Relaxed point defects in HfTiN2 (P63/mmc)

Each is one defect in a periodic cell, named by the atoms that it adds and removes. Nearby atoms may have rearranged, and its site needn't be the most stable one. Unless it was free, the lattice is the bulk crystal's, which may come from another functional.

One interstitial H atom (HHf14N28Ti14), relaxed in r2SCAN with the lattice free:
57
Lattice="6.1894 5.3602 0 1.5474 -8.0403 0 0 0 -10.3475" pbc="T T T"
N 1.548 -6.227 -9.089
N 3.095 -3.573 -9.071
N 6.167 -3.585 -9.089
N 1.57 -0.906 -9.089
N 4.65 -0.897 -9.074
N 3.087 1.784 -9.074
N 6.19 1.796 -9.074
Ti 1.547 -4.454 -7.757
Ti 4.632 -4.473 -7.757
Ti 3.106 -1.792 -7.757
Ti 6.184 -1.781 -7.757
H 0 0.001 -7.757
Ti 1.555 0.897 -7.757
Ti 4.642 0.894 -7.757
Ti 6.189 3.567 -7.757
N 1.548 -6.227 -6.425
N 3.095 -3.573 -6.443
N 6.167 -3.585 -6.425
N 1.57 -0.906 -6.425
N 4.65 -0.897 -6.441
N 3.087 1.784 -6.441
N 6.19 1.796 -6.441
Hf 3.096 -5.354 -5.158
Hf 1.552 -2.683 -5.158
Hf 4.638 -2.681 -5.158
Hf 3.1 0 -5.16
Hf 6.188 0.006 -5.16
Hf 4.639 2.677 -5.16
Hf 0 0.001 -5.136
N 1.547 -4.467 -3.89
N 4.644 -4.466 -3.89
N 3.095 -1.784 -3.89
N 6.189 -1.784 -3.894
N 1.55 0.894 -3.894
N 4.642 0.894 -3.89
N 6.189 3.573 -3.894
Ti 1.547 -6.251 -2.584
Ti 3.095 -3.573 -2.584
Ti 6.189 -3.574 -2.584
Ti 1.55 -0.893 -2.584
Ti 4.644 -0.893 -2.584
Ti 3.094 1.787 -2.584
Ti 6.189 1.789 -2.584
N 1.547 -4.467 -1.277
N 4.644 -4.466 -1.277
N 3.095 -1.784 -1.277
N 6.189 -1.784 -1.274
N 1.55 0.894 -1.274
N 4.642 0.894 -1.278
N 6.189 3.573 -1.274
Hf 3.096 -5.354 -0.01
Hf 1.552 -2.683 -0.01
Hf 4.638 -2.681 -0.01
Hf 0 0.001 -0.031
Hf 3.1 0 -0.007
Hf 6.188 0.006 -0.007
Hf 4.639 2.677 -0.007
